Relaxed surfaces of RbCsHf4Zr4N10 (Pmc21)

Miller indices refer to the conventional cell with roughly a = 3.2 Å, b = 5.6 Å, c = 29.8 Å. A slab's termination, or an adsorbate's site, needn't be the most stable one. Unless it was free, the lattice is the bulk crystal's, which may come from another functional.

A (013) slab (6 Cs, 24 Hf, 60 N, 6 Rb and 24 Zr atoms), relaxed in r2SCAN+rVV10 with the first 47 atoms held:
120
Lattice="3.2538 0 0 0 34.1787 0 0 0 30.8413" pbc="T T F"
N 0 25.197 12.495
Hf 1.627 18.822 12.861
Zr 1.627 29.863 13.085
N 0 31.534 13.214
N 0 8.564 13.298
Zr 0 15.918 13.432
Zr 1.627 33.017 13.45
N 0 0.495 13.585
Cs 1.627 6.059 13.649
Hf 1.627 9.871 13.632
Hf 1.627 2.206 13.694
Hf 0 26.976 13.65
N 0 11.546 13.76
Zr 1.627 13.226 13.882
N 0 3.481 14.046
N 1.627 20.573 14.02
N 0 18.04 14.387
Cs 1.627 23.614 14.468
N 0 29.108 14.591
N 1.627 15.363 14.827
N 1.627 26.579 14.956
Hf 0 20.208 15.306
Zr 0 31.253 15.533
N 1.627 9.939 15.747
N 1.627 32.926 15.661
Zr 0 0.231 15.897
Zr 1.627 17.309 15.88
N 1.627 1.89 16.036
Hf 0 3.597 16.147
Rb 0 7.465 16.089
Hf 0 11.265 16.073
Hf 1.627 28.362 16.096
N 1.627 12.934 16.205
Zr 0 14.617 16.33
N 1.627 4.889 16.491
N 0 21.954 16.48
N 1.627 19.43 16.83
Rb 0 25.02 16.907
N 1.627 30.5 17.044
N 0 16.753 17.275
N 0 27.98 17.39
Hf 1.627 21.605 17.756
Zr 1.627 32.645 17.98
N 0 0.138 18.109
N 0 11.347 18.193
Zr 1.627 1.621 18.345
Zr 0 18.701 18.327
Cs 1.627 19.657 7.153
Cs 1.627 3.352 7.808
N 0 28.835 8.239
Zr 1.627 27.339 8.294
N 0 5.897 8.419
Zr 1.627 30.303 8.635
N 0 31.954 8.739
Hf 1.627 7.079 8.787
Zr 0 13.28 8.768
Hf 0 24.534 8.774
N 0 8.952 8.951
Hf 1.627 33.521 9.014
N 0 0.686 9.11
Zr 1.627 10.389 9.126
N 1.627 18.026 9.138
N 0 15.143 9.624
N 0 26.409 9.717
N 1.627 23.946 9.871
N 1.627 12.637 10.016
Hf 0 17.553 10.2
Zr 0 28.491 10.665
N 1.627 7.149 10.842
N 1.627 30.158 10.77
Rb 0 4.571 10.977
Zr 1.627 14.71 10.984
Zr 0 31.632 11.042
N 1.627 33.325 11.091
Hf 0 0.92 11.214
Hf 0 8.468 11.212
N 1.627 10.148 11.304
Hf 1.627 25.63 11.251
Zr 0 11.878 11.484
Rb 0 21.888 11.469
N 1.627 2.151 11.573
N 0 19.121 11.639
N 1.627 16.61 12.028
N 1.627 27.723 12.154
N 0 13.982 12.412
N 0 3.292 18.523
Hf 1.627 12.583 18.51
Hf 1.627 5.059 18.592
Hf 0 29.785 18.617
N 0 14.292 18.678
Zr 1.627 15.992 18.727
Cs 1.627 8.928 18.756
N 0 6.319 18.941
N 1.627 23.337 18.924
N 0 20.787 19.306
N 0 31.945 19.27
N 1.627 18.115 19.734
N 1.627 29.418 19.804
Cs 1.627 26.652 19.933
Hf 0 22.853 20.162
N 1.627 1.606 20.513
Zr 0 3.087 20.641
Zr 0 33.739 20.593
N 1.627 12.757 20.68
Hf 0 14.084 20.753
N 1.627 4.579 20.853
Hf 0 6.426 21.034
Zr 1.627 20.044 21.023
N 1.627 15.679 21.089
Zr 0 17.263 21.093
N 1.627 7.595 21.384
Hf 1.627 30.808 21.414
N 1.627 33 21.514
N 1.627 22.107 21.593
Rb 0 10.23 21.719
N 0 24.481 21.733
N 0 19.129 21.938
N 0 30.209 22.406
Hf 1.627 23.755 22.66
Rb 0 28.374 24.106

A (013) slab (10 Cs, 40 Hf, 100 N, 10 Rb and 40 Zr atoms), relaxed in r2SCAN+rVV10 with the first 47 atoms held:
200
Lattice="3.2538 0 0 0 34.1787 0 0 0 40.6312" pbc="T T F"
N 0 27.98 17.39
Hf 1.627 21.605 17.756
Zr 1.627 32.645 17.98
N 0 0.138 18.109
N 0 11.347 18.193
Zr 1.627 1.621 18.345
Zr 0 18.701 18.327
N 0 3.278 18.48
Cs 1.627 8.841 18.544
Hf 1.627 12.654 18.527
Hf 0 29.759 18.545
Hf 1.627 4.989 18.589
N 0 14.329 18.655
Zr 1.627 16.009 18.777
N 0 6.264 18.941
N 1.627 23.356 18.915
N 0 20.823 19.282
Cs 1.627 26.397 19.363
N 0 31.891 19.486
N 1.627 18.146 19.722
N 1.627 29.362 19.851
Hf 0 22.991 20.201
Zr 0 34.036 20.428
N 1.627 1.531 20.556
N 1.627 12.722 20.642
Zr 0 3.013 20.792
Zr 1.627 20.092 20.775
N 1.627 4.673 20.931
Hf 0 6.379 21.042
Rb 0 10.248 20.984
Hf 0 14.048 20.968
Hf 1.627 31.145 20.991
N 1.627 15.717 21.1
Zr 0 17.4 21.225
N 1.627 7.672 21.386
N 0 24.737 21.375
N 1.627 22.213 21.725
Rb 0 27.803 21.802
N 1.627 33.283 21.939
N 0 19.536 22.17
N 0 30.763 22.285
Hf 1.627 24.388 22.651
Zr 1.627 1.25 22.875
N 0 2.921 23.004
N 0 14.13 23.088
Zr 1.627 4.404 23.24
Zr 0 21.484 23.222
Cs 1.627 16.496 6.989
Cs 1.627 3.467 7.653
Zr 1.627 27.525 8.232
N 0 29.011 8.212
N 0 5.967 8.359
Zr 1.627 30.463 8.634
Hf 0 24.732 8.665
Hf 1.627 7.148 8.758
Zr 0 13.25 8.763
N 0 32.099 8.768
N 0 8.993 8.947
Hf 1.627 33.655 9.028
N 0 0.822 9.133
Zr 1.627 10.426 9.146
N 1.627 18.053 9.178
Rb 0 20.887 9.508
N 0 15.179 9.578
N 0 26.567 9.64
N 1.627 24.092 9.706
N 1.627 12.648 10.045
Hf 0 17.528 10.258
Zr 0 28.623 10.645
Rb 0 4.595 10.842
N 1.627 7.181 10.814
N 1.627 30.277 10.775
Zr 1.627 14.686 11.007
Zr 0 31.743 11.06
N 1.627 33.437 11.114
Hf 0 1.025 11.231
Hf 0 8.5 11.223
Hf 1.627 25.769 11.156
N 1.627 10.173 11.32
Zr 0 11.903 11.516
N 1.627 2.248 11.612
N 0 19.171 11.609
N 1.627 16.658 12.008
N 1.627 27.826 12.131
N 0 14.008 12.431
N 0 25.345 12.369
Hf 1.627 18.853 12.803
Zr 1.627 29.926 13.087
N 0 8.573 13.304
N 0 31.616 13.255
Zr 0 15.978 13.447
Cs 1.627 5.977 13.514
Zr 1.627 33.115 13.464
N 0 0.564 13.567
Hf 0 27.014 13.644
Hf 1.627 2.27 13.725
Hf 1.627 9.897 13.668
N 0 11.549 13.791
Cs 1.627 23.25 13.764
Zr 1.627 13.246 13.93
N 0 3.515 14.08
N 1.627 20.477 14.1
N 0 18.007 14.443
N 0 29.153 14.581
N 1.627 15.369 14.85
N 1.627 26.613 14.913
Hf 0 20.175 15.314
Zr 0 31.283 15.533
N 1.627 32.952 15.658
N 1.627 9.934 15.759
Zr 0 0.262 15.914
Zr 1.627 17.314 15.885
N 1.627 1.906 16.04
Rb 0 7.439 16.034
Hf 0 11.277 16.088
Hf 1.627 28.359 16.106
Hf 0 3.622 16.173
N 1.627 12.93 16.227
Zr 0 14.617 16.353
N 1.627 4.905 16.49
N 0 21.94 16.485
Rb 0 24.839 16.662
N 1.627 19.407 16.886
N 1.627 30.51 17.03
N 0 16.751 17.288
N 0 6.061 23.362
Hf 1.627 15.418 23.402
Hf 1.627 7.768 23.486
Cs 1.627 11.638 23.504
Hf 0 32.535 23.469
N 0 17.105 23.551
Zr 1.627 18.778 23.672
N 0 9.053 23.836
N 1.627 26.123 23.834
N 0 23.581 24.182
N 0 0.515 24.328
Cs 1.627 29.311 24.531
N 1.627 20.911 24.616
N 1.627 32.167 24.735
Hf 0 25.773 25.119
Zr 0 2.614 25.304
N 1.627 4.287 25.433
N 1.627 15.473 25.523
Zr 0 5.775 25.673
Zr 1.627 22.858 25.653
N 1.627 7.451 25.805
Hf 0 16.771 25.826
Hf 0 9.14 25.935
Hf 1.627 33.929 25.906
Rb 0 13.096 26.012
N 1.627 18.46 26.006
Zr 0 20.129 26.103
N 1.627 10.438 26.293
N 0 27.448 26.34
N 1.627 24.938 26.642
N 1.627 1.906 26.765
N 0 22.273 27.043
N 0 33.582 27.11
Rb 0 30.917 27.474
Hf 1.627 27.118 27.611
Zr 1.627 3.939 27.753
N 0 5.644 27.929
N 0 16.846 27.948
Zr 1.627 7.112 28.071
Zr 0 24.244 28.131
N 0 8.825 28.283
Hf 1.627 18.078 28.278
Hf 0 1.041 28.404
Hf 1.627 10.59 28.379
N 0 19.791 28.442
Zr 1.627 21.494 28.486
Cs 1.627 14.481 28.647
N 0 11.852 28.757
N 1.627 28.809 28.811
N 0 26.274 29.132
N 0 3.241 29.18
N 1.627 23.608 29.516
N 1.627 0.675 29.575
Hf 0 28.351 30.055
Zr 0 5.193 30.329
N 1.627 7.106 30.285
Zr 0 8.597 30.382
N 1.627 18.239 30.449
Hf 0 19.573 30.517
N 1.627 10.083 30.641
Hf 0 11.922 30.847
Zr 1.627 25.509 30.842
Hf 1.627 2.315 30.949
N 1.627 21.155 30.858
Zr 0 22.74 30.86
N 1.627 13.091 31.224
N 1.627 4.504 31.426
N 1.627 27.55 31.435
Rb 0 15.733 31.594
N 0 24.585 31.744
N 0 29.902 31.693
Cs 1.627 33.197 31.922
N 0 1.785 32.043
Hf 1.627 29.139 32.581
Rb 0 3.843 33.702

A (012) slab (4 Cs, 16 Hf, 40 N, 4 Rb and 16 Zr atoms), relaxed in r2SCAN+rVV10 with the first 44 atoms held:
80
Lattice="3.2538 0 0 0 31.7751 0 0 0 30.8968" pbc="T T F"
N 0 30.643 12.554
N 1.627 22.434 12.661
N 0 24.989 12.691
Hf 1.627 0.542 12.925
N 0 12.368 13.439
N 1.627 15.082 13.412
N 0 1.747 13.47
Cs 1.627 4.355 13.474
N 0 6.885 13.514
N 0 17.629 13.455
Hf 1.627 8.125 14.044
Zr 0 26.963 13.952
Hf 1.627 24.02 14.063
Rb 0 20.592 14.349
N 1.627 28.597 14.336
N 0 9.76 14.429
Hf 1.627 17.088 14.662
Zr 1.627 11.402 14.809
Zr 0 14.131 14.778
Zr 0 30.026 14.798
N 1.627 31.644 15.191
N 0 23.443 15.282
N 1.627 25.986 15.328
Hf 0 1.538 15.563
N 0 16.08 16.049
N 1.627 2.762 16.102
Rb 0 5.369 16.101
N 1.627 7.867 16.145
N 1.627 13.367 16.071
N 1.627 18.64 16.077
Zr 1.627 27.962 16.584
Hf 0 9.126 16.672
Hf 0 25.023 16.698
Cs 1.627 21.575 16.988
N 0 29.594 16.969
N 1.627 10.755 17.058
Hf 0 18.08 17.292
Zr 0 12.398 17.442
Zr 1.627 15.128 17.412
Zr 1.627 31.022 17.43
N 0 0.864 17.82
N 1.627 24.429 17.927
N 0 26.984 17.956
Hf 1.627 2.537 18.19
Cs 1.627 17.947 7.891
N 0 15.562 8.352
Zr 0 25.027 8.935
N 1.627 26.578 9.059
Hf 1.627 15.034 9.409
Zr 0 28.033 9.622
N 1.627 29.588 9.964
N 1.627 23.988 10.134
Hf 0 31.184 10.486
N 1.627 0.583 10.839
N 1.627 16.621 10.752
N 0 14.03 10.949
Zr 1.627 25.984 11.348
Hf 0 23.204 11.54
N 0 27.589 11.694
Hf 0 16.245 11.93
Zr 1.627 13.339 12.19
Zr 1.627 29.014 12.211
N 1.627 17.088 18.575
N 0 3.677 18.689
N 0 14.423 18.717
N 0 8.885 18.854
Cs 1.627 6.059 19.277
Hf 1.627 10.061 19.303
Hf 1.627 26.023 19.332
N 0 11.794 19.696
Zr 0 16.209 19.925
Zr 1.627 13.482 20.014
Rb 0 23.022 20.282
N 0 25.554 20.414
N 1.627 15.494 21.294
N 1.627 10.041 21.49
Hf 0 11.385 21.723
Rb 0 7.906 22.11
N 1.627 12.874 22.257
Zr 0 14.455 22.425

A (012) slab (6 Cs, 24 Hf, 60 N, 6 Rb and 24 Zr atoms), relaxed in r2SCAN+rVV10 with the first 44 atoms held:
120
Lattice="3.2538 0 0 0 31.7751 0 0 0 36.1621" pbc="T T F"
N 1.627 31.644 15.191
N 0 23.443 15.282
N 1.627 25.986 15.328
Hf 0 1.538 15.563
N 0 16.08 16.049
N 1.627 2.762 16.102
Rb 0 5.369 16.101
N 1.627 7.867 16.145
N 1.627 13.367 16.071
N 1.627 18.64 16.077
Zr 1.627 27.962 16.584
Hf 0 9.126 16.672
Hf 0 25.023 16.698
Cs 1.627 21.575 16.988
N 0 29.594 16.969
N 1.627 10.755 17.058
Hf 0 18.08 17.292
Zr 0 12.398 17.442
Zr 1.627 15.128 17.412
Zr 1.627 31.022 17.43
N 0 0.864 17.82
N 1.627 24.429 17.927
N 0 26.984 17.956
Hf 1.627 2.537 18.19
N 0 3.743 18.735
Cs 1.627 6.351 18.74
N 0 14.364 18.704
N 1.627 17.078 18.677
N 0 19.625 18.721
N 0 8.881 18.779
Zr 0 28.959 19.217
Hf 1.627 10.121 19.31
Hf 1.627 26.015 19.328
Rb 0 22.588 19.615
N 1.627 30.593 19.601
N 0 11.756 19.695
Hf 1.627 19.083 19.927
Zr 0 16.126 20.044
Zr 0 0.246 20.063
Zr 1.627 13.397 20.074
N 1.627 1.864 20.456
N 0 25.438 20.548
N 1.627 27.982 20.594
Hf 0 3.534 20.829
Cs 1.627 17.928 7.834
N 0 15.566 8.355
Zr 0 25.147 8.919
N 1.627 26.686 9.071
Hf 1.627 15.05 9.423
Zr 0 28.118 9.651
N 1.627 29.679 10.003
N 1.627 24.1 10.097
Hf 0 31.248 10.516
N 1.627 0.69 10.847
N 1.627 16.641 10.763
N 0 14.062 10.962
Zr 1.627 26.058 11.368
Hf 0 23.315 11.493
N 0 27.642 11.73
Hf 0 16.239 11.935
Zr 1.627 13.369 12.221
Zr 1.627 29.063 12.238
Cs 1.627 4.548 12.539
N 1.627 22.526 12.568
N 0 30.687 12.551
N 0 25.005 12.717
Hf 1.627 0.684 12.922
N 1.627 15.08 13.429
N 0 1.799 13.487
N 0 12.436 13.466
N 0 17.613 13.482
N 0 6.923 13.593
Rb 0 20.377 13.771
Zr 0 26.98 13.979
Hf 1.627 8.043 14.106
Hf 1.627 23.995 14.113
N 1.627 28.619 14.381
N 0 9.827 14.555
Hf 1.627 17.107 14.645
Zr 1.627 11.322 14.783
Zr 0 14.156 14.833
Zr 0 30.076 14.827
N 1.627 15.309 21.319
N 0 18.088 21.317
N 1.627 4.757 21.36
N 1.627 9.851 21.412
N 1.627 20.616 21.4
Rb 0 7.415 21.605
Zr 1.627 29.936 21.874
Hf 0 11.031 21.963
Hf 0 27.01 22.019
N 0 31.644 22.221
N 1.627 12.705 22.382
Hf 0 19.847 22.526
Zr 1.627 1.336 22.551
Zr 1.627 17.065 22.638
Cs 1.627 23.707 22.56
Zr 0 14.324 22.706
N 0 2.751 22.991
N 0 28.985 22.994
N 1.627 26.439 23.246
Hf 1.627 4.553 23.413
N 1.627 18.992 23.842
N 0 5.655 23.935
N 0 16.334 23.953
N 0 10.776 24.083
Hf 1.627 11.942 24.599
Hf 1.627 28.097 24.564
Cs 1.627 8.004 24.9
N 0 13.694 24.948
Zr 0 18.115 25.183
Zr 1.627 15.396 25.256
N 0 27.733 25.658
Rb 0 25.221 25.937
N 1.627 17.397 26.549
N 1.627 11.948 26.765
Hf 0 13.299 26.977
N 1.627 14.788 27.504
Zr 0 16.363 27.672
Rb 0 10.021 28.111

A (021) slab (8 Cs, 32 Hf, 80 N, 8 Rb and 32 Zr atoms), relaxed in r2SCAN+rVV10 with the first 62 atoms held:
160
Lattice="3.2538 0 0 0 59.6913 0 0 0 27.4763" pbc="T T F"
N 0 18.051 11.718
N 1.627 47.883 11.726
Hf 1.627 27.233 11.793
Hf 0 57.075 11.798
Hf 1.627 4.138 12.076
Hf 0 33.988 12.072
Hf 0 12.348 12.237
N 1.627 23.272 12.17
Hf 1.627 42.198 12.241
N 0 53.117 12.17
N 1.627 20.492 12.436
N 0 50.339 12.431
N 0 8.391 12.615
N 0 28.251 12.637
N 1.627 38.237 12.615
N 1.627 58.113 12.642
N 0 5.613 12.88
Cs 1.627 15.798 12.869
N 1.627 35.457 12.876
Rb 0 45.661 12.867
Zr 0 24.528 12.993
Zr 1.627 54.372 12.992
Rb 0 0.936 13.331
N 1.627 11.015 13.307
Cs 1.627 30.765 13.332
N 0 40.86 13.312
Hf 0 19.201 13.501
Hf 1.627 49.042 13.497
Zr 1.627 7.096 13.681
Zr 0 36.941 13.681
N 1.627 25.984 13.8
N 0 55.828 13.796
N 1.627 3.333 14.034
N 0 13.46 14.023
N 0 33.194 14.039
N 1.627 43.32 14.016
Zr 1.627 22.065 14.169
Zr 0 51.91 14.169
Zr 0 9.736 14.373
Zr 1.627 39.58 14.374
N 1.627 18.303 14.529
N 0 48.163 14.521
Hf 0 27.495 14.601
Hf 1.627 57.344 14.596
Hf 0 4.408 14.875
Hf 1.627 34.25 14.879
Hf 1.627 12.618 15.044
N 0 23.537 14.972
Hf 0 42.46 15.039
N 1.627 53.383 14.972
N 0 20.759 15.234
N 1.627 50.603 15.238
N 1.627 8.657 15.418
N 1.627 28.533 15.444
N 0 38.502 15.418
N 0 58.362 15.44
N 1.627 5.877 15.679
Rb 0 16.081 15.67
N 0 35.725 15.683
Cs 1.627 45.91 15.672
Zr 1.627 24.792 15.795
Zr 0 54.639 15.796
N 0 11.416 8.273
N 1.627 41.239 8.273
N 1.627 3.205 8.471
N 1.627 25.559 8.509
N 0 32.914 8.525
N 0 55.362 8.503
Cs 1.627 45.066 8.641
Rb 0 15.21 8.738
Zr 0 9.411 8.923
Zr 1.627 21.304 8.915
Zr 1.627 39.257 8.927
Zr 0 51.131 8.92
N 0 47.164 9.043
N 1.627 17.217 9.117
Hf 0 26.768 9.124
Hf 1.627 56.57 9.124
Hf 0 3.95 9.3
Hf 1.627 33.709 9.308
N 0 22.86 9.419
N 1.627 52.687 9.42
Hf 1.627 11.863 9.501
Hf 0 41.727 9.496
N 0 20.164 9.644
N 1.627 8.223 9.726
N 0 38.063 9.743
N 1.627 50.007 9.671
Cs 1.627 0.623 9.83
N 1.627 27.977 9.887
Rb 0 30.442 9.883
N 0 57.767 9.88
Zr 1.627 24.231 9.981
Zr 0 54.051 9.987
N 1.627 5.499 10.294
N 0 35.317 10.276
Hf 1.627 18.57 10.515
Hf 0 48.42 10.531
N 0 10.712 10.734
N 1.627 40.56 10.733
Zr 0 6.803 10.838
Zr 1.627 36.628 10.826
N 0 25.663 10.991
N 1.627 55.492 10.997
N 1.627 13.147 11.143
N 0 3.121 11.229
N 1.627 32.95 11.249
N 0 42.995 11.158
Zr 0 21.69 11.448
Zr 1.627 51.534 11.454
Zr 1.627 9.506 11.604
Zr 0 39.349 11.607
N 0 11.298 16.138
N 1.627 41.129 16.132
Hf 1.627 19.481 16.196
Hf 0 49.359 16.19
Zr 0 7.39 16.429
Zr 1.627 37.219 16.429
N 1.627 56.004 16.524
N 0 26.181 16.586
Rb 0 31.062 16.617
Cs 1.627 1.168 16.743
N 1.627 13.839 16.763
N 0 43.628 16.78
N 0 3.715 16.905
N 1.627 33.521 16.895
Zr 0 22.37 16.985
Zr 1.627 52.226 16.993
Zr 1.627 10.093 17.362
N 0 18.582 17.406
Hf 1.627 27.817 17.411
Zr 0 39.905 17.357
N 1.627 48.451 17.407
Hf 0 57.52 17.388
Hf 1.627 4.873 17.52
Hf 0 34.683 17.517
Hf 0 12.733 17.724
Hf 1.627 42.533 17.743
N 1.627 23.839 17.826
N 0 53.685 17.834
N 1.627 20.995 18.021
N 0 50.846 18.03
N 0 8.848 18.254
N 1.627 38.663 18.254
Zr 0 25.143 18.429
N 0 28.594 18.364
N 0 6.127 18.504
N 1.627 35.94 18.497
Zr 1.627 55.004 18.451
N 1.627 58.06 18.497
N 1.627 11.693 18.575
N 0 41.491 18.585
Hf 0 19.906 18.851
Hf 1.627 49.755 18.856
Zr 0 37.359 19.049
Rb 0 46.378 18.961
Zr 1.627 7.542 19.052
Cs 1.627 16.384 19.096
Cs 1.627 28.66 20.758
Rb 0 57.991 20.772
